Relaxed crystal structures

CuP4Se3Cl (P21/c), relaxed in r2SCAN+rVV10:
{"group": "P2_1/c", "cell": {"a": 12.328, "b": 11.196, "c": 6.377, "beta": 100.97}, "sites": [["Cu", "4e", 0.0164, 0.1425, 0.2401], ["P", "4e", 0.1438, 0.5698, 0.2076], ["P", "4e", 0.1591, 0.0435, 0.431], ["P", "4e", 0.2211, 0.6469, 0.9477], ["P", "4e", 0.4091, 0.0356, 0.7762], ["Se", "4e", 0.2829, 0.5177, 0.4733], ["Se", "4e", 0.3067, 0.1604, 0.5394], ["Se", "4e", 0.4041, 0.6319, 0.0717], ["Cl", "4e", 0.0294, 0.1677, 0.8902]]}

Tl2Cu3AlSe4 (P42/mcm), relaxed in r2SCAN+rVV10:
{"group": "P4_2/mcm", "cell": {"a": 5.563, "c": 13.895}, "sites": [["Al", "2b", 0, 0, 0.25], ["Cu", "2d", 0.5, 0.5, 0.25], ["Cu", "4e", 0, 0.5, 0.25], ["Se", "8o", 0.2418, 0.2418, 0.142], ["Tl", "4j", 0.2501, 0.2501, 0.5]]}

Tl2Cu2ThSe4 (C2/m), relaxed in r2SCAN+rVV10:
{"group": "C2/m", "cell": {"a": 14.889, "b": 4.119, "c": 7.893, "beta": 109.6}, "sites": [["Th", "2a", 0, 0, 0], ["Tl", "4i", 0.14, 0, 0.5693], ["Cu", "4i", 0.6847, 0, 0.9936], ["Se", "4i", 0.4744, 0, 0.2398], ["Se", "4i", 0.2044, 0, 0.1836]]}

TlCuBeSe2 (Cmme), relaxed in r2SCAN:
{"group": "Cmme", "cell": {"a": 5.471, "b": 13.812, "c": 5.497}, "sites": [["Be", "4a", 0.25, 0, 0], ["Cu", "4b", 0.25, 0, 0.5], ["Se", "8m", 0, 0.0992, 0.2163], ["Tl", "4g", 0, 0.25, 0.7411]]}

TlCuBeSe2 (Cmme), relaxed in r2SCAN+rVV10:
{"group": "Cmme", "cell": {"a": 5.44, "b": 13.648, "c": 5.456}, "sites": [["Be", "4a", 0.25, 0, 0], ["Cu", "4b", 0.25, 0, 0.5], ["Se", "8m", 0, 0.1009, 0.2166], ["Tl", "4g", 0, 0.25, 0.7374]]}

CuBeSeI (P-4m2), relaxed in r2SCAN+rVV10:
{"group": "P-4m2", "cell": {"a": 3.829, "c": 11.84}, "sites": [["Cu", "1a", 0, 0, 0], ["Cu", "1b", 0.5, 0.5, 0], ["Se", "2g", 0, 0.5, 0.1341], ["Be", "2e", 0, 0, 0.2378], ["I", "2g", 0, 0.5, 0.6376]]}

TlCu3Se2 (C2/m), relaxed in r2SCAN+rVV10:
{"group": "C2/m", "cell": {"a": 14.787, "b": 3.875, "c": 8.563, "beta": 110.43}, "sites": [["Tl", "4i", 0.1397, 0, 0.5433], ["Cu", "4i", 0.6873, 0, 0.954], ["Cu", "4i", 0.5802, 0, 0.1266], ["Cu", "4i", 0.0567, 0, 0.9106], ["Se", "4i", 0.4727, 0, 0.2774], ["Se", "4i", 0.1933, 0, 0.1768]]}

TlCuBeSe2 (Cccm), relaxed in r2SCAN+rVV10:
{"group": "Cccm", "cell": {"a": 13.65, "b": 5.496, "c": 5.424}, "sites": [["Be", "4a", 0, 0, 0.25], ["Cu", "4b", 0, 0.5, 0.25], ["Se", "8l", 0.1005, 0.2186, 0], ["Tl", "4f", 0.25, 0.75, 0]]}

TlCuBeSe2 (Pmc21), relaxed in r2SCAN+rVV10:
{"group": "Pmc2_1", "cell": {"a": 3.899, "b": 10.401, "c": 9.709}, "sites": [["Tl", "2a", 0, 0.0822, 0.2455], ["Be", "2a", 0, 0.3648, 0.0204], ["Be", "2a", 0, 0.7872, 0.107], ["Se", "2a", 0, 0.414, 0.4841], ["Se", "2a", 0, 0.7929, 0.343], ["Tl", "2b", 0.5, 0.4314, 0.7524], ["Cu", "2b", 0.5, 0.1037, 0.9516], ["Cu", "2b", 0.5, 0.6887, 0.8719], ["Se", "2b", 0.5, 0.1174, 0.5285], ["Se", "2b", 0.5, 0.701, 0.6229]]}

TlCuBeSe2 (I-4m2), relaxed in r2SCAN+rVV10:
{"group": "I-4m2", "cell": {"a": 3.82, "c": 13.924}, "sites": [["Tl", "2a", 0, 0, 0], ["Cu", "2c", 0, 0.5, 0.25], ["Be", "2d", 0, 0.5, 0.75], ["Se", "4e", 0, 0, 0.3527]]}
